Relaxed structures: Pnma NiGe(001) on P63/mmc Mg(0001)

5 cells of NiGe(001) on 10 of Mg(0001), with [1-20] along [5-4-10]; the film is strained by −2.0% and −4.2% in the plane and +4.1% along its normal. The learned potential PET-MAD placed the film on the substrate, for up to three pairs of terminations. DFT then relaxed up to 6 Å on each side of the interface, with the rest of the substrate held and the rest of the film rigid, and the same atoms of each slab alone.

The interface (40 Ge, 50 Mg and 40 Ni atoms), relaxed in r2SCAN+rVV10:
130
Lattice="-1.5709 8.1625 0 -9.4253 -5.4417 0 0 0 38.4" pbc="T T F"
Mg -7.854 -4.534 7.551
Mg -9.425 -1.814 7.551
Mg -6.283 -1.814 7.551
Mg -3.142 -1.814 7.551
Mg -7.854 0.907 7.551
Mg -4.713 0.907 7.551
Mg -1.571 0.907 7.551
Mg -6.283 3.628 7.551
Mg -3.142 3.628 7.551
Mg -1.571 6.349 7.551
Mg -9.424 -3.629 10.167
Mg -7.853 -0.908 10.167
Mg -4.711 -0.908 10.167
Mg -9.424 1.813 10.167
Mg -6.282 1.813 10.167
Mg -3.14 1.813 10.167
Mg -7.853 4.534 10.167
Mg -4.711 4.534 10.167
Mg -1.57 4.534 10.167
Mg -3.14 7.254 10.167
Mg -7.854 -4.535 12.764
Mg -9.425 -1.814 12.764
Mg -6.284 -1.814 12.764
Mg -3.142 -1.814 12.764
Mg -7.854 0.907 12.764
Mg -4.713 0.907 12.764
Mg -1.571 0.907 12.764
Mg -6.284 3.628 12.764
Mg -3.142 3.628 12.764
Mg -1.571 6.349 12.764
Mg -7.783 -1.038 15.22
Mg -1.677 -0.773 15.236
Mg -3.247 1.971 15.205
Mg -7.814 4.378 15.203
Mg -6.352 1.704 15.449
Mg -9.436 1.752 15.429
Mg -4.71 4.667 15.365
Mg -1.611 4.57 15.503
Mg -9.438 -3.634 15.831
Mg -4.71 -0.871 15.755
Mg -6.453 -2.674 17.793
Mg -8.984 -0.679 17.826
Mg -2.853 0.864 17.794
Mg -5.303 3.124 17.8
Mg -1.914 6.909 17.784
Mg -8.291 2.444 18.687
Mg -2.336 3.984 18.83
Mg -5.814 0.196 18.884
Mg -4.892 6.143 18.901
Mg -9.331 -3.623 19.092
Ge -6.599 4.333 19.815
Ge -7.538 -1.585 19.939
Ge -1.572 -0.115 19.875
Ge -3.953 2.213 19.937
Ge -9.898 0.725 19.973
Ni -6.246 2.166 20.634
Ni -7.208 -3.787 20.653
Ni -9.803 -1.506 20.68
Ni -3.794 0.029 20.664
Ni -2.723 5.905 20.654
Ni -5.448 -1.92 21.173
Ni -1.912 1.809 21.206
Ni -4.615 4.138 21.153
Ni -7.959 0.272 21.3
Ni -10.626 2.574 21.264
Ge -8.269 2.494 21.923
Ge -9.14 -3.384 22.008
Ge -5.709 0.306 21.985
Ge -2.336 4.031 21.965
Ge -4.751 6.317 21.951
Ge -6.535 -3.051 22.896
Ge -3.087 0.753 22.915
Ge -5.609 2.946 22.888
Ge -2.166 6.715 22.915
Ge -9.091 -0.856 22.958
Ni -6.777 -0.825 23.705
Ni -0.793 0.799 23.683
Ni -9.302 1.378 23.693
Ni -3.329 2.967 23.737
Ni -5.841 5.167 23.69
Ni -8.487 -2.729 24.272
Ni -2.532 -1.104 24.263
Ni -5.05 1.09 24.255
Ni -7.556 3.261 24.252
Ni -1.615 4.89 24.288
Ge -4.831 -1.149 25.032
Ge -7.351 1.031 25.029
Ge -1.364 2.647 25.033
Ge -9.856 3.201 25.039
Ge -3.906 4.829 25.041
Ge -7.432 -1.564 25.971
Ge -1.463 0.069 25.971
Ge -9.946 0.613 25.971
Ge -3.977 2.245 25.971
Ge -6.49 4.422 25.971
Ni -7.211 -3.795 26.725
Ni -9.724 -1.618 26.725
Ni -3.755 0.015 26.725
Ni -6.268 2.191 26.725
Ni -2.812 6 26.725
Ni -5.491 -1.899 27.31
Ni -8.004 0.277 27.31
Ni -2.035 1.91 27.31
Ni -10.518 2.454 27.31
Ni -4.548 4.087 27.31
Ge -9.17 -3.478 28.039
Ge -3.2 -1.845 28.039
Ge -5.714 0.331 28.039
Ge -8.227 2.508 28.039
Ge -2.258 4.141 28.039
Ge -6.543 -3.067 29.033
Ge -9.057 -0.89 29.033
Ge -3.087 0.742 29.033
Ge -5.601 2.919 29.033
Ge -2.145 6.728 29.033
Ni -6.777 -0.845 29.706
Ni -0.808 0.787 29.706
Ni -9.291 1.332 29.706
Ni -3.321 2.964 29.706
Ni -5.835 5.141 29.706
Ni -8.528 -2.782 30.253
Ni -2.558 -1.149 30.253
Ni -5.072 1.027 30.253
Ni -7.585 3.204 30.253
Ni -1.616 4.836 30.253
Ge -4.803 -1.157 30.945
Ge -7.317 1.019 30.945
Ge -1.347 2.652 30.945
Ge -9.83 3.196 30.945
Ge -3.861 4.828 30.945

The strained slab of Pnma NiGe(001) alone (40 Ge and 40 Ni atoms), relaxed in r2SCAN+rVV10:
80
Lattice="-1.5709 8.1625 0 -9.4253 -5.4417 0 0 0 25.6" pbc="T T F"
Ge -7.67 -1.925 7.207
Ge -1.697 -0.315 7.218
Ge -9.814 0.763 7.285
Ge -6.381 4.567 7.305
Ge -3.928 2.332 7.408
Ni -6.974 -3.941 8.115
Ni -9.813 -1.432 8.12
Ni -3.826 0.11 8.067
Ni -2.581 5.819 8.147
Ni -6.306 2.344 8.163
Ni -5.662 -1.765 8.543
Ni -7.793 0.051 8.451
Ni -1.82 1.662 8.473
Ni -10.744 2.565 8.542
Ni -4.596 4.099 8.753
Ge -9.062 -3.397 9.226
Ge -3.195 -1.827 9.175
Ge -8.401 2.227 9.172
Ge -2.324 3.863 9.269
Ge -5.706 0.431 9.354
Ge -3.052 0.773 10.228
Ge -6.527 -3.086 10.254
Ge -8.996 -0.814 10.254
Ge -2.163 6.71 10.283
Ge -5.674 2.925 10.379
Ni -0.765 0.798 11.004
Ni -5.818 5.202 11.011
Ni -6.721 -0.862 11.053
Ni -9.333 1.374 11.112
Ni -3.343 2.972 11.11
Ni -8.492 -2.716 11.594
Ni -2.551 -1.062 11.617
Ni -5.002 1.04 11.64
Ni -1.548 4.853 11.612
Ni -7.612 3.279 11.683
Ge -4.815 -1.179 12.406
Ge -7.326 1.024 12.357
Ge -1.351 2.633 12.373
Ge -9.884 3.226 12.403
Ge -3.871 4.868 12.362
Ge -7.431 -1.563 13.329
Ge -1.462 0.069 13.329
Ge -9.945 0.614 13.329
Ge -3.975 2.246 13.329
Ge -6.489 4.423 13.329
Ni -7.209 -3.794 14.082
Ni -9.723 -1.617 14.082
Ni -3.753 0.015 14.082
Ni -6.267 2.192 14.082
Ni -2.811 6.001 14.082
Ni -5.49 -1.899 14.668
Ni -8.003 0.278 14.668
Ni -2.034 1.911 14.668
Ni -10.516 2.455 14.668
Ni -4.547 4.087 14.668
Ge -9.169 -3.477 15.396
Ge -3.199 -1.845 15.396
Ge -5.713 0.332 15.396
Ge -8.226 2.509 15.396
Ge -2.257 4.141 15.396
Ge -6.542 -3.066 16.391
Ge -9.056 -0.89 16.391
Ge -3.086 0.743 16.391
Ge -5.6 2.92 16.391
Ge -2.144 6.729 16.391
Ni -6.776 -0.844 17.064
Ni -0.807 0.788 17.064
Ni -9.29 1.332 17.064
Ni -3.32 2.965 17.064
Ni -5.834 5.141 17.064
Ni -8.527 -2.781 17.611
Ni -2.557 -1.149 17.611
Ni -5.071 1.028 17.611
Ni -7.584 3.204 17.611
Ni -1.615 4.837 17.611
Ge -4.802 -1.157 18.302
Ge -7.316 1.02 18.302
Ge -1.346 2.652 18.302
Ge -9.829 3.196 18.302
Ge -3.86 4.829 18.302
